Relaxed crystal structures

ScRhO3 (R3c), relaxed in r2SCAN+rVV10:
{"group": "R3c", "cell": {"a": 5.19, "c": 14.146}, "sites": [["Sc", "6a", 0, 0, 0.29], ["Rh", "6a", 0, 0, -0.011], ["O", "18b", 0.0341, 0.357, 0.062]]}

ScSbS3 (R3m), relaxed in r2SCAN+rVV10:
{"group": "R3m", "cell": {"a": 3.794, "c": 27.282}, "sites": [["Sc", "3a", 0, 0, 0.61], ["Sb", "3a", 0, 0, 0.4072], ["S", "3a", 0, 0, 0.0027], ["S", "3a", 0, 0, 0.7931], ["S", "3a", 0, 0, 0.2325]]}

ScSbO3 (R-3), relaxed in optB86b-vdW:
{"group": "R-3", "cell": {"a": 5.311, "c": 19.802}, "sites": [["Sc", "6c", 0, 0, 0.3334], ["Sb", "6c", 0, 0, 0.1046], ["O", "18f", 0.0002, 0.3322, 0.0571]]}

ScSiSe3 (P-31m), relaxed in r2SCAN+rVV10:
{"group": "P-31m", "cell": {"a": 6.488, "c": 6.688}, "sites": [["Sc", "2c", "1/3", "2/3", 0], ["Si", "2e", 0, 0, 0.1677], ["Se", "6k", 0.3402, 0, 0.2566]]}

ScSiS3 (P-31m), relaxed in r2SCAN+rVV10:
{"group": "P-31m", "cell": {"a": 6.204, "c": 6.411}, "sites": [["Sc", "2c", "1/3", "2/3", 0], ["Si", "2e", 0, 0, 0.173], ["S", "6k", 0.3356, 0, 0.2518]]}

ScSnSe3 (P-31m), relaxed in r2SCAN+rVV10:
{"group": "P-31m", "cell": {"a": 6.768, "c": 6.811}, "sites": [["Sc", "2c", "1/3", "2/3", 0], ["Sn", "2e", 0, 0, 0.1962], ["Se", "6k", 0.3727, 0, 0.2563]]}
